Relaxed surfaces of VMoO3 (R-3)

Miller indices refer to the conventional cell with roughly a = 5.2 Å, c = 14.2 Å. A slab's termination, or an adsorbate's site, needn't be the most stable one. Unless it was free, the lattice is the bulk crystal's, which may come from another functional.

A (0001) slab with H2O added as an adsorbate (2 H, 12 Mo, 37 O and 12 V atoms), relaxed in r2SCAN+U with the first 18 atoms held:
63
Lattice="0 8.8542 0 -7.6679 4.4271 0 0 0 23.9659" pbc="T T F"
Mo -0.006 0.007 6.643
Mo -2.562 4.435 6.639
Mo -5.118 8.862 6.636
O -1.669 2.801 7.147
O -4.424 4.477 7.145
O -6.705 6.025 7.149
O -4.227 7.227 7.146
O -6.981 8.907 7.144
O -1.871 8.905 7.141
O -6.782 11.652 7.144
O -1.594 6.025 7.152
O -4.149 10.451 7.151
V -5.119 2.958 8.151
V -0.008 2.957 8.15
V -2.564 7.384 8.151
V -5.119 5.909 8.384
V -0.004 5.908 8.383
V -2.563 10.333 8.383
O -3.52 2.91 9.45
O -0.846 1.591 9.453
O -5.873 4.366 9.462
O -0.759 4.362 9.464
O -3.406 6.025 9.45
O -6.073 7.337 9.452
O -0.963 7.338 9.452
O -3.315 8.795 9.455
O -5.957 10.452 9.454
Mo -2.566 4.435 10.55
Mo -5.113 8.859 10.551
Mo -0.008 8.856 10.559
Mo -0.001 2.943 10.919
Mo -5.113 2.953 10.92
Mo -2.566 7.381 10.915
O -1.821 3.013 11.987
O -4.162 4.468 12.035
O -6.82 5.769 12.027
O -1.717 5.795 12.007
O -4.368 7.435 12.01
O -6.707 8.903 12.002
O -1.618 8.909 12.012
O -4.285 10.219 12.029
O -6.903 11.88 12.028
V -2.549 1.493 13.079
V -5.12 5.901 13.097
V -7.667 10.316 13.078
V -0.013 0.009 13.321
V -2.543 4.422 13.316
V -5.134 8.837 13.317
O -0.859 4.514 14.223
O -0.932 1.385 14.282
O -3.528 5.781 14.335
O -5.84 7.329 14.305
O -0.68 7.332 14.331
O -3.465 9.026 14.319
O -3.216 2.897 14.355
O -5.994 4.567 14.409
O -6.108 10.172 14.36
Mo -2.555 7.387 14.764
Mo -5.088 11.739 14.79
Mo -7.665 7.368 15.049
H -6.406 5.244 15.732
O -6.771 5.834 16.477
H -5.985 6.19 16.903

A (0001) slab with NH3 added as an adsorbate (3 H, 12 Mo, 1 N, 36 O and 12 V atoms), relaxed in r2SCAN+U with the first 18 atoms held:
64
Lattice="0 8.8542 0 -7.6679 4.4271 0 0 0 23.9659" pbc="T T F"
Mo -0.006 0.007 6.643
Mo -2.562 4.435 6.639
Mo -5.118 8.862 6.636
O -1.669 2.801 7.147
O -4.424 4.477 7.145
O -6.705 6.025 7.149
O -4.227 7.227 7.146
O -6.981 8.907 7.144
O -1.871 8.905 7.141
O -6.782 11.652 7.144
O -1.594 6.025 7.152
O -4.149 10.451 7.151
V -5.119 2.958 8.151
V -0.008 2.957 8.15
V -2.564 7.384 8.151
V -5.119 5.909 8.384
V -0.004 5.908 8.383
V -2.563 10.333 8.383
O -0.96 7.335 9.447
O -0.848 1.593 9.455
O -3.519 2.911 9.454
O -5.874 4.366 9.461
O -0.763 4.367 9.458
O -3.402 6.024 9.455
O -6.078 7.339 9.454
O -3.312 8.792 9.458
O -5.958 10.452 9.451
Mo -5.115 8.86 10.549
Mo -2.563 4.434 10.557
Mo -0.009 8.854 10.555
Mo -0.012 2.955 10.919
Mo -2.553 7.381 10.915
Mo -5.118 11.805 10.92
O -1.822 3.019 12.018
O -4.158 4.46 12.031
O -6.837 5.78 12.003
O -1.709 5.792 12.019
O -4.353 7.438 11.997
O -6.715 8.92 11.994
O -1.612 8.913 12.022
O -4.282 10.219 12.03
O -6.909 11.882 12.031
V -2.563 1.485 13.099
V -5.128 5.904 13.073
V -7.665 10.311 13.088
V -0.015 0.035 13.324
V -2.544 4.422 13.325
V -5.125 8.846 13.311
O -5.891 7.335 14.2
O -0.966 1.395 14.315
O -0.896 4.546 14.311
O -3.537 5.769 14.334
O -0.674 7.34 14.33
O -3.467 9.019 14.346
O -3.297 2.898 14.363
O -6.034 4.63 14.366
O -6.116 10.177 14.361
Mo -2.556 7.372 14.739
Mo -5.188 11.809 14.769
Mo -0.007 2.951 15.059
H -2.481 2.858 15.952
N -1.701 2.957 16.62
H -1.836 3.816 17.137
H -1.734 2.182 17.27

A (0001) slab (12 Mo, 36 O and 12 V atoms), relaxed in r2SCAN+U with the first 18 atoms held:
60
Lattice="0 8.8542 0 -7.6679 4.4271 0 0 0 23.9659" pbc="T T F"
Mo -0.006 0.007 6.643
Mo -2.562 4.435 6.639
Mo -5.118 8.862 6.636
O -1.669 2.801 7.147
O -4.424 4.477 7.145
O -6.705 6.025 7.149
O -4.227 7.227 7.146
O -6.981 8.907 7.144
O -1.871 8.905 7.141
O -6.782 11.652 7.144
O -1.594 6.025 7.152
O -4.149 10.451 7.151
V -5.119 2.958 8.151
V -0.008 2.957 8.15
V -2.564 7.384 8.151
V -5.119 5.909 8.384
V -0.004 5.908 8.383
V -2.563 10.333 8.383
O -0.847 1.595 9.453
O -3.518 2.909 9.451
O -5.872 4.366 9.459
O -0.759 4.366 9.459
O -3.404 6.023 9.453
O -6.076 7.337 9.452
O -0.962 7.337 9.451
O -3.316 8.792 9.459
O -5.958 10.451 9.453
Mo -0.006 0.005 10.553
Mo -2.562 4.432 10.553
Mo -5.118 8.859 10.553
Mo -0.004 2.951 10.918
Mo -2.56 7.378 10.919
Mo -5.116 11.806 10.918
O -1.807 3.017 12.012
O -4.16 4.474 12.019
O -6.832 5.787 12.018
O -1.72 5.787 12.019
O -4.362 7.444 12.012
O -6.715 8.9 12.019
O -1.604 8.9 12.02
O -4.275 10.214 12.018
O -6.918 11.871 12.012
V -5.117 5.902 13.088
V -0.003 5.902 13.087
V -2.561 10.33 13.088
V -2.56 4.427 13.321
V -5.114 8.853 13.321
V -0.003 8.852 13.321
O -0.973 1.358 14.321
O -3.253 2.905 14.328
O -6.009 4.583 14.325
O -0.896 4.584 14.324
O -3.529 5.786 14.321
O -5.81 7.331 14.327
O -0.697 7.331 14.328
O -3.452 9.009 14.325
O -6.085 10.212 14.322
Mo -0.006 2.948 14.833
Mo -2.56 7.375 14.833
Mo -5.117 11.802 14.833
